Relaxed structures: F-43m BN(110) on Pnnm CaBr2(110)

9 cells of BN(110) on 2 of CaBr2(110), with [1-1-2] along [001]; the film is strained by +1.7% and −2.0% in the plane and +0.3% along its normal. The learned potential PET-MAD placed the film on the substrate, for up to three pairs of terminations. DFT then relaxed up to 6 Å on each side of the interface, with the rest of the substrate held and the rest of the film rigid, and the same atoms of each slab alone.

The interface (B99Br32Ca16N99), relaxed in r2SCAN+rVV10:
246
Lattice="4.3331 0 0 0 19.0851 0 0 0 46.08" pbc="T T F"
Br 4.332 9.337 6.71
Br 4.332 18.88 6.71
Br 2.167 5.943 7.941
Br 2.167 15.486 7.941
Ca 2.165 8.947 8.452
Ca 2.165 18.49 8.452
Ca 0.002 4.182 8.682
Ca 0.002 13.724 8.682
Br 2.17 2.339 9.006
Br 2.17 11.882 9.006
Br 4.332 8.627 10.443
Br 4.332 18.169 10.443
Br 4.333 4.705 11.439
Br 4.333 14.247 11.439
Br 2.167 1.468 13.056
Br 2.167 11.011 13.056
Ca 2.167 4.346 13.301
Ca 0 9.117 13.301
Ca 2.167 13.889 13.301
Ca 0 18.66 13.301
Br 2.167 7.224 13.545
Br 2.167 16.767 13.545
Br 0 4.186 15.203
Br 0 13.729 15.203
Br 0 9.49 16.165
Br 0 19.032 16.165
Br 2.167 6.452 17.823
Br 2.167 15.995 17.823
Ca 0 4.559 18.067
Ca 2.167 9.33 18.067
Ca 0 14.101 18.067
Ca 2.167 18.872 18.067
Br 2.167 2.665 18.311
Br 2.167 12.208 18.311
Br 0.02 8.879 19.958
Br 4.326 18.67 20.016
Br 4.091 4.993 20.887
Br 0.143 14.705 20.912
Br 2.262 11.363 21.694
Ca 0.07 9.845 22.738
Ca 1.878 5.016 22.833
Ca 2.346 14.031 22.752
Br 2.077 1.697 22.949
Ca 4.279 18.901 22.863
Br 2.162 16.977 23.429
Br 2.176 8.007 23.466
Br 0.219 12.836 24.244
Br 4.007 4.665 24.54
N 3.032 0.214 26.975
N 0.139 2.335 26.994
N 1.585 4.458 27.012
N 3.012 6.593 26.997
N 0.132 8.705 26.978
N 1.572 10.823 26.982
N 3 12.953 27.008
N 0.126 15.069 26.979
N 1.577 17.186 26.983
B 4.291 0.904 27.207
B 1.399 3.025 27.208
B 2.856 5.138 27.17
B 4.277 7.261 27.195
B 1.393 9.384 27.202
B 2.826 11.513 27.205
B 4.277 13.623 27.184
B 1.389 15.745 27.197
B 2.842 17.863 27.202
N 0.837 0.252 28.24
B 2.266 0.801 28.215
N 2.28 2.37 28.243
B 3.706 2.923 28.217
N 3.723 4.496 28.24
B 0.817 5.04 28.216
N 0.829 6.618 28.24
B 2.257 7.164 28.212
N 2.272 8.743 28.244
B 3.7 9.285 28.211
N 3.712 10.86 28.238
B 0.806 11.402 28.214
N 0.823 12.977 28.236
B 2.251 13.524 28.225
N 2.272 15.102 28.239
B 3.704 15.64 28.216
N 3.721 17.216 28.242
B 0.818 17.764 28.219
N 2.992 0.269 29.547
N 2.982 6.634 29.547
N 0.095 8.755 29.544
N 1.541 10.872 29.547
B 0.103 0.803 29.561
N 0.1 2.387 29.552
B 1.541 2.922 29.563
N 1.544 4.507 29.552
B 2.985 5.044 29.559
B 0.093 7.162 29.559
B 1.539 9.283 29.562
B 2.983 11.404 29.563
N 2.983 12.991 29.555
B 0.093 13.519 29.557
N 0.098 15.109 29.55
B 1.541 15.643 29.56
N 1.545 17.232 29.55
B 2.989 17.766 29.561
N 0.823 0.265 30.822
B 2.269 0.797 30.822
N 2.267 2.386 30.822
B 3.714 2.917 30.822
N 3.711 4.506 30.822
B 0.825 5.038 30.822
N 0.823 6.627 30.822
B 2.269 7.159 30.822
N 2.267 8.747 30.822
B 3.714 9.279 30.822
N 3.711 10.868 30.822
B 0.825 11.4 30.822
N 0.823 12.988 30.822
B 2.269 13.52 30.822
N 2.267 15.109 30.822
B 3.714 15.641 30.822
N 3.711 17.23 30.822
B 0.825 17.761 30.822
N 2.989 0.265 32.103
B 0.103 0.797 32.103
N 0.101 2.386 32.103
B 1.547 2.917 32.103
N 1.545 4.506 32.103
B 2.992 5.038 32.103
N 2.989 6.627 32.103
B 0.103 7.159 32.103
N 0.101 8.747 32.103
B 1.547 9.279 32.103
N 1.545 10.868 32.103
B 2.992 11.4 32.103
N 2.989 12.988 32.103
B 0.103 13.52 32.103
N 0.101 15.109 32.103
B 1.547 15.641 32.103
N 1.545 17.23 32.103
B 2.992 17.761 32.103
N 0.823 0.265 33.383
B 2.269 0.797 33.383
N 2.267 2.386 33.383
B 3.714 2.917 33.383
N 3.711 4.506 33.383
B 0.825 5.038 33.383
N 0.823 6.627 33.383
B 2.269 7.159 33.383
N 2.267 8.747 33.383
B 3.714 9.279 33.383
N 3.711 10.868 33.383
B 0.825 11.4 33.383
N 0.823 12.988 33.383
B 2.269 13.52 33.383
N 2.267 15.109 33.383
B 3.714 15.641 33.383
N 3.711 17.23 33.383
B 0.825 17.761 33.383
N 2.989 0.265 34.664
B 0.103 0.797 34.664
N 0.101 2.386 34.664
B 1.547 2.917 34.664
N 1.545 4.506 34.664
B 2.992 5.038 34.664
N 2.989 6.627 34.664
B 0.103 7.159 34.664
N 0.101 8.747 34.664
B 1.547 9.279 34.664
N 1.545 10.868 34.664
B 2.992 11.4 34.664
N 2.989 12.988 34.664
B 0.103 13.52 34.664
N 0.101 15.109 34.664
B 1.547 15.641 34.664
N 1.545 17.23 34.664
B 2.992 17.761 34.664
N 0.823 0.265 35.945
B 2.269 0.797 35.944
N 2.267 2.386 35.945
B 3.714 2.917 35.944
N 3.711 4.506 35.945
B 0.825 5.038 35.944
N 0.823 6.627 35.945
B 2.269 7.159 35.944
N 2.267 8.747 35.945
B 3.714 9.279 35.944
N 3.711 10.868 35.945
B 0.825 11.4 35.944
N 0.823 12.988 35.945
B 2.269 13.52 35.944
N 2.267 15.109 35.945
B 3.714 15.641 35.944
N 3.711 17.23 35.945
B 0.825 17.761 35.944
N 2.988 0.266 37.217
B 0.1 0.799 37.199
N 0.099 2.386 37.217
B 1.545 2.92 37.199
N 1.544 4.507 37.217
B 2.989 5.041 37.199
N 2.988 6.627 37.217
B 0.1 7.161 37.199
N 0.099 8.748 37.217
B 1.545 9.282 37.199
N 1.544 10.868 37.217
B 2.989 11.402 37.199
N 2.988 12.989 37.217
B 0.1 13.523 37.199
N 0.099 15.11 37.217
B 1.545 15.643 37.199
N 1.544 17.23 37.217
B 2.989 17.764 37.199
N 0.837 0.252 38.523
B 2.266 0.799 38.541
N 2.281 2.373 38.523
B 3.71 2.92 38.541
N 3.726 4.493 38.523
B 0.821 5.04 38.541
N 0.837 6.614 38.523
B 2.266 7.161 38.541
N 2.281 8.735 38.523
B 3.71 9.281 38.541
N 3.726 10.855 38.523
B 0.821 11.402 38.541
N 0.837 12.976 38.523
B 2.266 13.522 38.541
N 2.281 15.096 38.523
B 3.71 15.643 38.541
N 3.726 17.217 38.523
B 0.821 17.764 38.541
B 4.28 0.909 39.554
B 1.391 3.029 39.554
B 2.836 5.15 39.554
B 4.28 7.271 39.554
B 1.391 9.391 39.554
B 2.836 11.512 39.554
B 4.28 13.632 39.554
B 1.391 15.753 39.554
B 2.836 17.873 39.554
N 3.026 0.223 39.775
N 0.137 2.343 39.775
N 1.581 4.464 39.775
N 3.026 6.584 39.775
N 0.137 8.705 39.775
N 1.581 10.825 39.775
N 3.026 12.946 39.775
N 0.137 15.066 39.775
N 1.581 17.187 39.775
